Relaxed structures: CuPd(110) on Sr-ended SrSnO3(010) (orthorhombic perovskite structure)

The metal film is strained to fit the substrate, and the learned potential PET-MAD placed it. DFT then relaxed the substrate's upper half and the film's two nearest planes, with the rest of the film rigid.

The substrate's slab alone (72 O, 24 Sn and 24 Sr atoms), relaxed in r2SCAN+rVV10:
120
Lattice="0 5.7132 0 -17.1096 0 0 0 0 34.2945" pbc="T T F"
O -15.458 1.223 5.5
O -9.755 1.223 5.5
O -4.052 1.223 5.5
O -15.909 4.08 5.502
O -10.206 4.08 5.502
O -4.503 4.08 5.502
Sn -17.059 0.02 5.772
Sn -11.355 0.02 5.772
Sn -5.652 0.02 5.772
Sn -14.309 2.876 5.772
Sn -8.606 2.876 5.772
Sn -2.902 2.876 5.772
O -12.706 1.556 5.961
O -7.003 1.556 5.961
O -1.3 1.556 5.961
O -12.959 4.413 5.962
O -7.255 4.413 5.962
O -1.552 4.413 5.962
Sr -14.216 0.133 7.699
Sr -8.513 0.133 7.699
Sr -2.81 0.133 7.699
Sr -11.449 2.99 7.699
Sr -5.745 2.99 7.699
Sr -0.042 2.99 7.699
O -14.619 2.801 7.757
O -8.916 2.801 7.757
O -3.213 2.801 7.757
O -16.749 5.659 7.757
O -11.046 5.659 7.757
O -5.343 5.659 7.757
O -12.646 1.611 9.466
O -6.943 1.611 9.466
O -1.24 1.611 9.466
O -13.02 4.468 9.465
O -7.317 4.468 9.465
O -1.613 4.468 9.465
Sn -14.254 2.853 9.778
Sn -8.551 2.853 9.778
Sn -2.848 2.853 9.778
Sn -11.411 5.71 9.778
Sn -5.708 5.71 9.778
Sn -0.005 5.71 9.778
O -15.494 1.237 10.038
O -9.791 1.237 10.038
O -4.088 1.237 10.038
O -15.875 4.093 10.038
O -10.172 4.093 10.038
O -4.469 4.093 10.038
O -11.791 0.074 11.784
O -6.088 0.074 11.784
O -0.384 0.074 11.784
Sr -17.078 2.703 11.784
Sr -11.375 2.703 11.784
Sr -5.672 2.703 11.784
O -13.874 2.931 11.784
O -8.171 2.931 11.784
O -2.467 2.931 11.784
Sr -14.289 5.56 11.784
Sr -8.586 5.56 11.784
Sr -2.883 5.56 11.784
O -15.496 1.242 13.518
O -9.793 1.242 13.518
O -4.09 1.242 13.518
O -15.871 4.099 13.518
O -10.168 4.099 13.518
O -4.465 4.099 13.518
Sn -11.408 0.001 13.804
Sn -5.705 0.001 13.804
Sn -0.002 0.001 13.804
Sn -14.256 2.857 13.804
Sn -8.553 2.857 13.804
Sn -2.85 2.857 13.804
O -12.642 1.617 14.075
O -6.939 1.617 14.075
O -1.236 1.617 14.075
O -13.023 4.473 14.075
O -7.319 4.473 14.075
O -1.616 4.473 14.075
Sr -14.235 0.158 15.802
Sr -8.532 0.158 15.802
Sr -2.828 0.158 15.802
O -14.62 2.777 15.823
O -8.917 2.777 15.823
O -3.214 2.777 15.823
Sr -11.43 3.015 15.802
Sr -5.727 3.015 15.802
Sr -0.024 3.015 15.802
O -16.748 5.634 15.823
O -11.045 5.634 15.823
O -5.341 5.634 15.823
O -12.588 1.662 17.58
O -6.885 1.662 17.58
O -1.182 1.662 17.58
O -13.077 4.518 17.58
O -7.374 4.518 17.58
O -1.67 4.518 17.58
Sn -14.268 2.842 17.861
Sn -8.564 2.842 17.861
Sn -2.861 2.842 17.861
Sn -17.101 5.698 17.861
Sn -11.397 5.698 17.861
Sn -5.694 5.698 17.861
O -15.424 1.16 18.068
O -9.721 1.16 18.068
O -4.018 1.16 18.068
O -15.944 4.017 18.068
O -10.241 4.017 18.068
O -4.538 4.017 18.068
Sr -11.496 2.662 19.707
Sr -5.793 2.662 19.707
Sr -0.09 2.662 19.707
Sr -14.169 5.518 19.707
Sr -8.466 5.518 19.707
Sr -2.763 5.518 19.707
O -11.701 0.094 19.871
O -5.998 0.094 19.871
O -0.295 0.094 19.871
O -13.964 2.951 19.871
O -8.261 2.951 19.871
O -2.557 2.951 19.871

The strained film alone (32 Cu and 32 Pd atoms), relaxed in r2SCAN+rVV10:
64
Lattice="0 5.7132 0 -17.1096 0 0 0 0 34.2945" pbc="T T F"
Cu -13.543 0.648 21.966
Cu -9.265 0.648 21.966
Cu -4.988 0.648 21.966
Cu -0.711 0.648 21.966
Pd -15.681 2.075 21.989
Pd -11.404 2.075 21.989
Pd -7.127 2.075 21.989
Pd -2.849 2.075 21.989
Cu -13.543 3.504 21.966
Cu -9.265 3.504 21.966
Cu -4.988 3.504 21.966
Cu -0.711 3.504 21.966
Pd -15.681 4.932 21.989
Pd -11.404 4.932 21.989
Pd -7.127 4.932 21.989
Pd -2.849 4.932 21.989
Cu -15.681 0.646 24.107
Cu -11.404 0.646 24.107
Cu -7.127 0.646 24.107
Cu -2.849 0.646 24.107
Pd -13.542 2.075 24.114
Pd -9.265 2.075 24.114
Pd -4.987 2.075 24.114
Pd -0.71 2.075 24.114
Cu -15.681 3.503 24.107
Cu -11.404 3.503 24.107
Cu -7.127 3.503 24.107
Cu -2.849 3.503 24.107
Pd -13.542 4.932 24.114
Pd -9.265 4.932 24.114
Pd -4.987 4.932 24.114
Pd -0.71 4.932 24.114
Cu -13.542 0.647 26.257
Cu -9.264 0.647 26.257
Cu -4.987 0.647 26.257
Cu -0.709 0.647 26.257
Pd -15.68 2.075 26.257
Pd -11.403 2.075 26.257
Pd -7.125 2.075 26.257
Pd -2.848 2.075 26.257
Cu -13.542 3.503 26.257
Cu -9.264 3.503 26.257
Cu -4.987 3.503 26.257
Cu -0.709 3.503 26.257
Pd -15.68 4.931 26.257
Pd -11.403 4.931 26.257
Pd -7.125 4.931 26.257
Pd -2.848 4.931 26.257
Cu -15.68 0.647 28.354
Cu -11.403 0.647 28.354
Cu -7.125 0.647 28.354
Cu -2.848 0.647 28.354
Pd -13.542 2.075 28.354
Pd -9.264 2.075 28.354
Pd -4.987 2.075 28.354
Pd -0.709 2.075 28.354
Cu -15.68 3.503 28.354
Cu -11.403 3.503 28.354
Cu -7.125 3.503 28.354
Cu -2.848 3.503 28.354
Pd -13.542 4.931 28.354
Pd -9.264 4.931 28.354
Pd -4.987 4.931 28.354
Pd -0.709 4.931 28.354
